Relaxed structures: P42/mnm MoO2(100) on P-43m Cu3TaS4(110)

6 cells of MoO2(100) on 2 of Cu3TaS4(110), with [001] along [001]; the film is strained by +4.6% and +0.7% in the plane and −4.1% along its normal. The learned potential PET-MAD placed the film on the substrate, for up to three pairs of terminations. DFT then relaxed up to 6 Å on each side of the interface, with the rest of the substrate held and the rest of the film rigid, and the same atoms of each slab alone.

The interface (30 Cu, 30 Mo, 60 O, 40 S and 10 Ta atoms), relaxed in r2SCAN+rVV10:
170
Lattice="5.4481 0 0 0 15.4094 0 0 0 44.8" pbc="T T F"
S 4.171 4.212 6.637
S 4.171 11.917 6.637
Cu 2.97 6 7.088
Cu 2.97 13.704 7.088
S 1.366 2.035 8.496
Ta 2.741 3.852 8.453
S 1.366 9.74 8.496
Ta 2.741 11.557 8.453
Cu 0.016 3.923 8.551
S 1.402 5.798 8.638
Cu 0.016 11.628 8.551
S 1.402 13.502 8.638
Cu 2.653 1.918 10.413
S 4.036 3.804 10.368
Cu 2.653 9.622 10.413
S 4.036 11.508 10.368
Cu 2.778 5.724 10.489
S 4.054 7.703 10.488
Cu 2.778 13.429 10.489
S 4.054 15.408 10.488
Cu 0 0 12.367
Ta 2.724 0 12.367
S 1.391 1.885 12.367
S 1.391 5.819 12.367
Cu 0 7.705 12.367
Ta 2.724 7.705 12.367
S 1.391 9.59 12.367
S 1.391 13.524 12.367
S 4.057 0 14.253
Cu 2.724 1.926 14.293
S 4.057 3.852 14.334
Cu 2.724 5.779 14.293
S 4.057 7.705 14.253
Cu 2.724 9.631 14.293
S 4.057 11.557 14.334
Cu 2.724 13.483 14.293
S 1.391 1.967 16.22
Cu 0 3.852 16.22
Ta 2.724 3.852 16.22
S 1.391 5.738 16.22
S 1.391 9.672 16.22
Cu 0 11.557 16.22
Ta 2.724 11.557 16.22
S 1.391 13.443 16.22
Cu 2.724 1.926 18.146
S 4.057 3.852 18.105
Cu 2.724 5.779 18.146
Cu 2.724 9.631 18.146
S 4.057 11.557 18.105
Cu 2.724 13.483 18.146
S 4.057 0 18.186
S 4.057 7.705 18.186
Cu 0 0 20.072
Ta 2.724 0 20.072
S 1.391 1.885 20.072
S 1.391 5.819 20.072
Cu 0 7.705 20.072
Ta 2.724 7.705 20.072
S 1.391 9.59 20.072
S 1.391 13.524 20.072
Cu 2.713 9.59 21.948
Cu 2.753 13.449 21.942
S 4.032 0.019 21.972
S 4.06 7.689 21.953
S 3.983 11.503 21.969
Cu 2.684 2.004 22.116
Cu 2.707 5.759 22.078
S 4.015 3.902 22.434
S 1.276 9.608 23.719
S 1.249 13.353 23.67
Ta 2.607 11.474 23.833
Cu 5.348 11.476 23.794
S 1.304 5.898 23.887
S 1.348 2.128 23.982
Cu 5.314 3.91 24.218
Ta 2.578 4 24.337
Cu 2.256 7.586 25.131
Cu 2.674 13.615 25.34
S 4.311 6.761 25.732
S 4.009 11.899 25.67
O 0.03 3.979 26.23
O 2.62 15.245 26.205
O 2.707 4.148 26.27
O 2.528 9.089 26.325
O 5.283 15.077 26.254
O 5.395 9.448 26.449
Mo 4.238 5.146 27.253
Mo 3.824 10.084 27.483
Mo 1.176 4.817 27.57
Mo 3.958 15.153 27.645
Mo 1.206 15.265 27.603
Mo 1.337 9.867 27.657
O 2.628 5.989 28.329
O 2.631 0.983 28.422
O 5.355 11.132 28.404
O 5.258 0.936 28.491
O 2.543 11.172 28.55
O 5.397 6 28.619
O 1.224 13.72 28.601
O 3.974 3.51 28.67
O 3.97 8.609 28.711
O 3.942 13.602 28.709
O 1.208 3.407 28.79
O 1.271 8.467 28.84
Mo 2.752 2.46 29.846
Mo 2.75 7.474 29.847
Mo 5.443 12.612 29.822
Mo 5.156 2.454 29.861
Mo 5.185 7.496 29.869
Mo 2.441 12.658 29.854
O 1.23 1.392 30.821
O 1.261 6.486 30.862
O 1.219 11.543 30.942
O 3.959 11.632 30.854
O 3.94 1.298 30.95
O 3.961 6.395 30.954
O 2.613 3.897 31.118
O 5.3 3.898 31.128
O 2.634 8.992 31.108
O 5.301 9.026 31.116
O 2.568 14.175 31.097
O 5.342 14.158 31.081
Mo 1.232 4.943 32.188
Mo 3.956 4.943 32.188
Mo 1.232 10.079 32.188
Mo 3.956 10.079 32.188
Mo 1.232 15.216 32.188
Mo 3.956 15.216 32.188
O 2.593 0.858 33.3
O 5.317 0.858 33.3
O 2.593 5.995 33.3
O 5.317 5.995 33.3
O 2.593 11.131 33.3
O 5.317 11.131 33.3
O 1.231 3.434 33.482
O 3.955 3.434 33.482
O 1.231 8.571 33.482
O 3.955 8.571 33.482
O 1.231 13.707 33.482
O 3.955 13.707 33.482
Mo 2.592 2.356 34.497
Mo 5.316 2.356 34.497
Mo 2.592 7.492 34.497
Mo 5.316 7.492 34.497
Mo 2.592 12.629 34.497
Mo 5.316 12.629 34.497
O 1.232 1.338 35.706
O 3.956 1.338 35.706
O 1.232 6.474 35.706
O 3.956 6.474 35.706
O 1.232 11.611 35.706
O 3.956 11.611 35.706
O 2.589 3.829 35.934
O 5.313 3.829 35.934
O 2.589 8.965 35.934
O 5.313 8.965 35.934
O 2.589 14.102 35.934
O 5.313 14.102 35.934
Mo 1.23 4.982 36.811
Mo 3.954 4.982 36.811
Mo 1.23 10.119 36.811
Mo 3.954 10.119 36.811
Mo 1.23 15.255 36.811
Mo 3.954 15.255 36.811
O 2.589 5.091 38.149
O 5.313 5.091 38.149
O 2.589 10.227 38.149
O 5.313 10.227 38.149
O 2.589 15.364 38.149
O 5.313 15.364 38.149

The strained slab of P42/mnm MoO2(100) alone (30 Mo and 60 O atoms), relaxed in r2SCAN+rVV10:
90
Lattice="5.4481 0 0 0 15.4094 0 0 0 25.6" pbc="T T F"
O 2.619 4.703 6.876
O 5.298 4.7 6.875
O 2.573 9.835 6.875
O 5.344 9.838 6.876
O 2.633 14.978 6.873
O 5.283 14.979 6.873
Mo 3.958 4.864 8.241
Mo 1.234 4.963 8.196
Mo 1.234 9.998 8.242
Mo 3.958 10.1 8.195
Mo 1.234 15.21 8.169
Mo 3.958 15.162 8.263
O 2.584 0.996 8.997
O 5.333 0.997 8.997
O 2.639 6.136 8.996
O 5.277 6.135 8.996
O 2.552 11.271 8.996
O 5.363 11.272 8.996
O 1.235 3.499 9.301
O 3.959 8.645 9.311
O 1.234 13.768 9.306
O 3.957 3.372 9.388
O 1.233 8.499 9.381
O 3.958 13.649 9.38
Mo 0.01 2.399 10.503
Mo 2.458 2.398 10.505
Mo 2.736 7.535 10.503
Mo 5.18 7.535 10.505
Mo 0.011 12.671 10.503
Mo 2.458 12.672 10.504
O 3.958 1.353 11.467
O 1.235 6.494 11.463
O 3.958 11.63 11.463
O 1.234 1.262 11.56
O 3.957 6.393 11.56
O 1.234 11.527 11.558
O 2.569 3.871 11.75
O 5.348 3.871 11.75
O 2.621 9.005 11.752
O 5.295 9.005 11.752
O 2.579 14.141 11.752
O 5.337 14.142 11.751
Mo 1.234 4.938 12.83
Mo 3.958 4.938 12.83
Mo 1.234 10.075 12.83
Mo 3.958 10.075 12.83
Mo 1.234 15.211 12.83
Mo 3.958 15.211 12.83
O 2.596 0.854 13.943
O 5.32 0.854 13.943
O 2.596 5.99 13.943
O 5.32 5.99 13.943
O 2.596 11.127 13.943
O 5.32 11.127 13.943
O 1.233 3.43 14.125
O 3.957 3.43 14.125
O 1.233 8.566 14.125
O 3.957 8.566 14.125
O 1.233 13.703 14.125
O 3.957 13.703 14.125
Mo 2.594 2.351 15.14
Mo 5.318 2.351 15.14
Mo 2.594 7.488 15.14
Mo 5.318 7.488 15.14
Mo 2.594 12.624 15.14
Mo 5.318 12.624 15.14
O 1.234 1.333 16.349
O 3.958 1.333 16.349
O 1.234 6.469 16.349
O 3.958 6.469 16.349
O 1.234 11.606 16.349
O 3.958 11.606 16.349
O 2.592 3.824 16.577
O 5.316 3.824 16.577
O 2.592 8.96 16.577
O 5.316 8.96 16.577
O 2.592 14.097 16.577
O 5.316 14.097 16.577
Mo 1.232 4.978 17.454
Mo 3.956 4.978 17.454
Mo 1.232 10.114 17.454
Mo 3.956 10.114 17.454
Mo 1.232 15.251 17.454
Mo 3.956 15.251 17.454
O 2.592 5.086 18.792
O 5.316 5.086 18.792
O 2.592 10.223 18.792
O 5.316 10.223 18.792
O 2.592 15.359 18.792
O 5.316 15.359 18.792
